Relaxed crystal structures

TlC2O2 (C2/m), relaxed in r2SCAN:
{"group": "C2/m", "cell": {"a": 11.209, "b": 7.217, "c": 4.112, "beta": 86.66}, "sites": [["Tl", "4i", 0.1586, 0, 0.2971], ["C", "8j", 0.0594, 0.3984, 0.9143], ["O", "8j", 0.1349, 0.2816, 0.8099]]}

BaC4O4 (I-4m2), relaxed in r2SCAN:
{"group": "I-4m2", "cell": {"a": 6.87, "c": 6.042}, "sites": [["Ba", "2a", 0, 0, 0], ["C", "8h", 0.107, 0.607, 0.25], ["O", "8h", 0.2358, 0.7358, 0.25]]}

RbTlC4O4 (Cm), relaxed in r2SCAN:
{"group": "Cm", "cell": {"a": 10.846, "b": 6.974, "c": 4.344, "beta": 93.31}, "sites": [["Rb", "2a", 0.156, 0, 0.296], ["Tl", "2a", 0.8366, 0, 0.7023], ["C", "4b", 0.0559, 0.395, 0.89], ["C", "4b", 0.949, 0.394, 0.0838], ["O", "4b", 0.1221, 0.27, 0.7745], ["O", "4b", 0.8843, 0.2662, 0.1962]]}

AgC2O2 (C2/m), relaxed in r2SCAN:
{"group": "C2/m", "cell": {"a": 11.927, "b": 6.43, "c": 3.418, "beta": 82.29}, "sites": [["Ag", "4i", 0.186, 0, 0.2963], ["C", "8j", 0.0601, 0.3861, 0.9199], ["O", "8j", 0.1381, 0.2584, 0.8193]]}

RbTlC4O4 (C2/m), relaxed in r2SCAN:
{"group": "C2/m", "cell": {"a": 6.602, "b": 7.663, "c": 7.754, "beta": 116.19}, "sites": [["Rb", "2a", 0, 0, 0], ["Tl", "2d", 0, 0.5, 0.5], ["C", "8j", 0.0651, 0.0966, 0.6063], ["O", "8j", 0.1423, 0.2105, 0.7341]]}

CaC4O4 (C2/m), relaxed in r2SCAN:
{"group": "C2/m", "cell": {"a": 8.531, "b": 7.526, "c": 3.743, "beta": 97.62}, "sites": [["Ca", "2a", 0, 0, 0], ["C", "4h", 0, 0.3633, 0.5], ["C", "4i", 0.3933, 0, 0.3271], ["O", "4h", 0, 0.1957, 0.5], ["O", "4i", 0.2671, 0, 0.1204]]}

MgC4O4 (C2/m), relaxed in r2SCAN:
{"group": "C2/m", "cell": {"a": 8.238, "b": 7.243, "c": 3.327, "beta": 99.26}, "sites": [["Mg", "2a", 0, 0, 0], ["C", "4h", 0, 0.3581, 0.5], ["C", "4i", 0.3827, 0, 0.3241], ["O", "4h", 0, 0.1839, 0.5], ["O", "4i", 0.2449, 0, 0.1128]]}

SrC4O4 (I-4m2), relaxed in r2SCAN:
{"group": "I-4m2", "cell": {"a": 6.542, "c": 5.798}, "sites": [["Sr", "2a", 0, 0, 0], ["C", "8h", 0.1121, 0.6121, 0.25], ["O", "8h", 0.2473, 0.7473, 0.25]]}
